Relaxed structures: R3m MoS2(0001) on C2/c SrAl4O7(110)

10 cells of MoS2(0001) on 2 of SrAl4O7(110), with [41-50] along [1-12]; the film is strained by +1.8% and −4.2% in the plane and +1.2% along its normal. The learned potential PET-MAD placed the film on the substrate, for up to three pairs of terminations. DFT then relaxed up to 6 Å on each side of the interface, with the rest of the substrate held and the rest of the film rigid, and the same atoms of each slab alone.

The interface (48 Al, 40 Mo, 84 O, 80 S and 12 Sr atoms), relaxed in r2SCAN+rVV10:
264
Lattice="3.7329 7.7044 0 -7.3353 7.7044 0 0 0 60.48" pbc="T T F"
O -2.519 6.036 7.829
O -4.32 13.74 7.829
Al -1.077 5.313 8.279
O -4.925 9.679 8.346
O 0.609 9.679 8.346
Al -2.879 13.017 8.279
O -5.344 6.394 8.48
O 0.19 6.394 8.48
Sr -6.881 8.518 8.595
Sr -1.347 8.518 8.595
Al -3.736 6.119 9.093
Al 1.798 6.119 9.093
O -1.03 3.835 9.154
O -2.831 11.539 9.154
Al -2.672 3.027 9.577
Al -4.473 10.732 9.577
O -3.801 4.457 9.84
O 1.733 4.457 9.84
O -3.11 7.379 10.108
O 2.425 7.379 10.108
Al 0.189 3.785 10.508
Al -1.612 11.49 10.508
O 0.525 2.111 10.776
O -1.277 9.815 10.776
O -2.227 2.392 11.16
O -4.028 10.097 11.16
Al -3.666 8.4 11.384
Al 1.868 8.4 11.384
O -0.354 4.804 11.773
O -2.155 12.509 11.773
O -5.25 7.725 11.935
O 0.284 7.725 11.935
Al -6.433 9.019 12.277
Al -0.899 9.019 12.277
Al -5.342 6.133 12.736
Al 0.192 6.133 12.736
O -2.488 8.301 12.744
O 3.046 8.301 12.744
Sr -2.219 3.866 13.213
Sr -4.02 11.571 13.213
O -3.771 5.87 13.45
O 1.763 5.87 13.45
O -5.887 9.938 13.625
O -0.353 9.938 13.625
O -1.004 6.279 14.018
Al -2.578 7.034 14.009
Al 2.956 7.034 14.009
O -2.805 13.984 14.018
Al 0.907 2.703 15.198
O -0.667 3.458 15.189
Al -0.894 10.408 15.198
O -2.468 11.162 15.189
O -3.119 7.504 15.582
O 2.415 7.504 15.582
O -3.434 3.868 15.757
O -5.235 11.572 15.757
Sr -4.986 5.871 15.994
Sr 0.548 5.871 15.994
Al -1.86 3.62 16.47
O -6.521 9.138 16.459
O -0.987 9.138 16.459
Al -3.661 11.325 16.47
Al -2.576 8.423 16.933
Al 2.958 8.423 16.933
O -3.754 9.727 17.276
O 1.78 9.727 17.276
O -1.319 4.965 17.413
O -3.12 12.669 17.413
Al -5.343 9.051 17.805
Al 0.191 9.051 17.805
O -4.986 7.37 18.073
O 0.548 7.37 18.073
O -2.219 7.637 18.444
O 3.315 7.637 18.444
Al -1.861 5.956 18.711
Al -3.662 13.66 18.711
O -5.886 10.043 19.104
O -0.352 10.043 19.104
O -3.451 5.28 19.241
O 2.083 5.28 19.241
Al -4.628 6.585 19.584
Al 0.906 6.585 19.584
Al -5.345 11.387 20.047
Al 0.189 11.387 20.047
O -0.684 5.869 20.058
O -2.485 13.574 20.058
Sr -0.418 1.432 20.523
Sr -2.219 9.136 20.523
O -1.97 3.435 20.76
O -3.771 11.14 20.76
O -4.086 7.504 20.934
O 1.448 7.504 20.934
O 0.797 3.845 21.328
Al -0.776 4.6 21.318
O -1.004 11.549 21.328
Al -2.578 12.304 21.318
Al -4.627 7.973 22.508
Al 0.907 7.973 22.508
O -6.201 8.728 22.498
O -0.667 8.728 22.498
O -1.318 5.069 22.892
O -3.119 12.774 22.892
O -3.434 9.138 23.067
O 2.1 9.138 23.067
Sr -3.185 3.437 23.303
Sr -4.986 11.141 23.303
O 0.834 6.691 23.746
Al -0.059 1.18 23.782
O -4.695 6.686 23.751
Al -1.862 8.887 23.789
Al -0.759 5.999 24.22
Al -2.554 13.69 24.231
O -1.943 7.287 24.593
O -3.729 14.989 24.575
O 0.472 2.513 24.75
O -1.321 10.217 24.76
Al -3.535 6.596 25.123
Al 2.018 6.598 25.094
O -3.188 4.91 25.4
O 2.367 4.915 25.353
O -0.392 5.208 25.714
O -2.186 12.913 25.74
Al -0.081 3.535 26.017
Al -1.868 11.236 26.038
O -4.107 7.629 26.376
O 1.481 7.623 26.36
O -1.646 2.871 26.635
O -3.447 10.574 26.621
Al -4.58 11.968 26.936
Al -2.794 4.248 26.982
O 1.111 3.524 27.381
Al -3.56 8.938 27.369
Al 2.012 8.926 27.364
O -0.694 11.172 27.431
Sr -0.448 6.625 27.749
Sr -5.974 6.657 27.814
O -1.977 8.66 28.039
O -0.152 1.024 28.099
O -2.264 5.263 28.229
O -4.052 12.974 28.189
Al -0.73 9.738 28.418
Al -6.268 9.859 28.447
O 0.748 8.948 28.558
O -4.802 9.03 28.59
S 0.663 3.167 30.872
S -2.301 3.983 30.907
S -0.067 6.304 30.921
S -3.026 7.069 30.924
S 2.174 8.57 30.949
S -1.52 12.473 30.945
S -4.436 13.232 30.941
S -5.982 7.804 30.982
S -0.812 9.425 30.957
S -3.717 10.173 30.954
Mo -1.078 2.668 32.478
Mo 1.169 4.99 32.469
Mo -1.796 5.756 32.477
Mo -4.73 6.533 32.522
Mo 3.373 7.288 32.547
Mo 0.443 8.086 32.485
Mo -2.523 8.848 32.509
Mo -5.447 9.611 32.495
Mo -0.274 11.184 32.509
Mo -3.236 11.934 32.53
S 0.648 3.215 34.028
S -0.063 6.291 34.032
S -2.276 3.986 34.057
S -2.997 7.057 34.07
S -5.954 7.843 34.087
S 2.144 8.618 34.077
S -0.783 9.386 34.058
S -3.742 10.141 34.083
S -1.501 12.465 34.089
S -4.485 13.212 34.092
S 0.142 1.501 37.174
S -0.579 4.583 37.174
S -3.526 5.354 37.174
S 1.648 6.894 37.174
S -1.299 7.665 37.174
S -4.246 8.435 37.174
S 0.928 9.976 37.174
S -2.019 10.747 37.174
S -4.967 11.517 37.174
S -2.74 13.828 37.174
Mo 0.644 3.281 38.74
Mo -2.303 4.052 38.74
Mo -0.076 6.363 38.74
Mo -3.023 7.134 38.74
Mo -5.971 7.904 38.74
Mo 2.15 8.675 38.74
Mo -0.797 9.445 38.74
Mo -3.744 10.215 38.74
Mo -1.517 12.527 38.74
Mo -4.465 13.297 38.74
S 0.142 1.5 40.305
S -0.579 4.582 40.305
S -3.526 5.352 40.305
S 1.648 6.893 40.305
S -1.299 7.664 40.305
S -4.246 8.434 40.305
S 0.928 9.975 40.305
S -2.02 10.745 40.305
S -4.967 11.516 40.305
S -2.74 13.827 40.305
S -1.081 2.785 43.449
S 1.146 5.097 43.449
S -1.801 5.867 43.449
S -4.748 6.638 43.449
S 3.373 7.408 43.449
S 0.426 8.178 43.449
S -2.522 8.949 43.449
S -5.469 9.719 43.449
S -0.295 11.26 43.449
S -3.242 12.031 43.449
Mo 0.142 1.484 45.015
Mo -0.578 4.566 45.015
Mo -3.526 5.336 45.015
Mo 1.648 6.877 45.015
Mo -1.299 7.647 45.015
Mo -4.246 8.418 45.015
Mo 0.928 9.959 45.015
Mo -2.019 10.729 45.015
Mo -4.967 11.499 45.015
Mo -2.74 13.811 45.015
S -1.081 2.784 46.58
S 1.146 5.096 46.58
S -1.801 5.866 46.58
S -4.748 6.636 46.58
S 3.373 7.407 46.58
S 0.425 8.177 46.58
S -2.522 8.948 46.58
S -5.469 9.718 46.58
S -0.295 11.259 46.58
S -3.242 12.03 46.58
S 0.626 3.364 49.621
S -2.321 4.135 49.621
S -0.094 6.446 49.621
S -3.042 7.217 49.621
S -5.989 7.987 49.621
S 2.132 8.758 49.621
S -0.815 9.528 49.621
S -3.762 10.298 49.621
S -1.535 12.61 49.621
S -4.482 13.38 49.621
Mo -1.099 2.831 51.186
Mo 1.127 5.142 51.186
Mo -1.82 5.913 51.186
Mo -4.767 6.683 51.186
Mo 3.354 7.454 51.186
Mo 0.407 8.224 51.186
Mo -2.54 8.994 51.186
Mo -5.487 9.765 51.186
Mo -0.314 11.306 51.186
Mo -3.261 12.076 51.186
S 0.625 3.361 52.751
S -2.322 4.132 52.751
S -0.095 6.443 52.751
S -3.042 7.214 52.751
S -5.989 7.984 52.751
S 2.131 8.754 52.751
S -0.816 9.525 52.751
S -3.763 10.295 52.751
S -1.536 12.607 52.751
S -4.483 13.377 52.751

The strained slab of R3m MoS2(0001) alone (40 Mo and 80 S atoms), relaxed in r2SCAN+rVV10:
120
Lattice="3.7329 7.7044 0 -7.3353 7.7044 0 0 0 35.84" pbc="T T F"
S 0.656 3.22 7.046
S -2.29 3.992 7.045
S -0.063 6.302 7.046
S -3.011 7.073 7.046
S -5.958 7.842 7.045
S 2.164 8.614 7.046
S -0.783 9.384 7.046
S -3.731 10.155 7.046
S -1.504 12.467 7.046
S -4.451 13.236 7.046
Mo -1.068 2.69 8.61
Mo 1.159 5.001 8.611
Mo -1.788 5.772 8.611
Mo -4.735 6.542 8.611
Mo 3.386 7.313 8.61
Mo 0.439 8.083 8.611
Mo -2.508 8.854 8.61
Mo -5.456 9.624 8.611
Mo -0.282 11.165 8.611
Mo -3.229 11.935 8.611
S 0.657 3.223 10.176
S -2.29 3.994 10.176
S -0.062 6.305 10.175
S -3.01 7.076 10.175
S -5.957 7.845 10.176
S 2.164 8.616 10.176
S -0.783 9.386 10.175
S -3.73 10.156 10.176
S -1.503 12.469 10.175
S -4.451 13.24 10.175
S 0.134 1.482 13.217
S -0.587 4.564 13.217
S -3.534 5.334 13.217
S 1.64 6.875 13.217
S -1.307 7.645 13.217
S -4.254 8.416 13.217
S 0.919 9.957 13.217
S -2.028 10.727 13.217
S -4.975 11.498 13.217
S -2.748 13.809 13.217
Mo 0.636 3.262 14.784
Mo -2.311 4.032 14.784
Mo -0.085 6.344 14.784
Mo -3.032 7.114 14.784
Mo -5.979 7.885 14.784
Mo 2.142 8.655 14.784
Mo -0.805 9.426 14.784
Mo -3.752 10.196 14.784
Mo -1.526 12.507 14.784
Mo -4.473 13.278 14.784
S 0.134 1.481 16.349
S -0.587 4.562 16.349
S -3.534 5.333 16.349
S 1.64 6.874 16.349
S -1.307 7.644 16.349
S -4.255 8.415 16.349
S 0.919 9.956 16.349
S -2.028 10.726 16.349
S -4.975 11.496 16.349
S -2.748 13.808 16.349
S -1.089 2.766 19.493
S 1.138 5.077 19.493
S -1.809 5.848 19.493
S -4.756 6.618 19.493
S 3.365 7.389 19.493
S 0.417 8.159 19.493
S -2.53 8.93 19.493
S -5.477 9.7 19.493
S -0.303 11.241 19.493
S -3.25 12.011 19.493
Mo 0.134 1.464 21.058
Mo -0.587 4.546 21.058
Mo -3.534 5.316 21.058
Mo 1.64 6.857 21.058
Mo -1.307 7.628 21.058
Mo -4.254 8.398 21.058
Mo 0.919 9.939 21.058
Mo -2.028 10.71 21.058
Mo -4.975 11.48 21.058
Mo -2.748 13.791 21.058
S -1.089 2.765 22.624
S 1.138 5.076 22.624
S -1.81 5.846 22.624
S -4.757 6.617 22.624
S 3.364 7.387 22.624
S 0.417 8.158 22.624
S -2.53 8.928 22.624
S -5.477 9.699 22.624
S -0.303 11.24 22.624
S -3.25 12.01 22.624
S 0.618 3.345 25.664
S -2.329 4.115 25.664
S -0.103 6.427 25.664
S -3.05 7.197 25.664
S -5.997 7.968 25.664
S 2.124 8.738 25.664
S -0.823 9.509 25.664
S -3.77 10.279 25.664
S -1.544 12.59 25.664
S -4.491 13.361 25.664
Mo -1.107 2.811 27.229
Mo 1.119 5.123 27.229
Mo -1.828 5.893 27.229
Mo -4.775 6.664 27.229
Mo 3.346 7.434 27.229
Mo 0.399 8.204 27.229
Mo -2.548 8.975 27.229
Mo -5.496 9.745 27.229
Mo -0.322 11.286 27.229
Mo -3.269 12.057 27.229
S 0.617 3.342 28.794
S -2.33 4.112 28.794
S -0.104 6.424 28.794
S -3.051 7.194 28.794
S -5.998 7.965 28.794
S 2.123 8.735 28.794
S -0.824 9.505 28.794
S -3.771 10.276 28.794
S -1.544 12.587 28.794
S -4.492 13.358 28.794
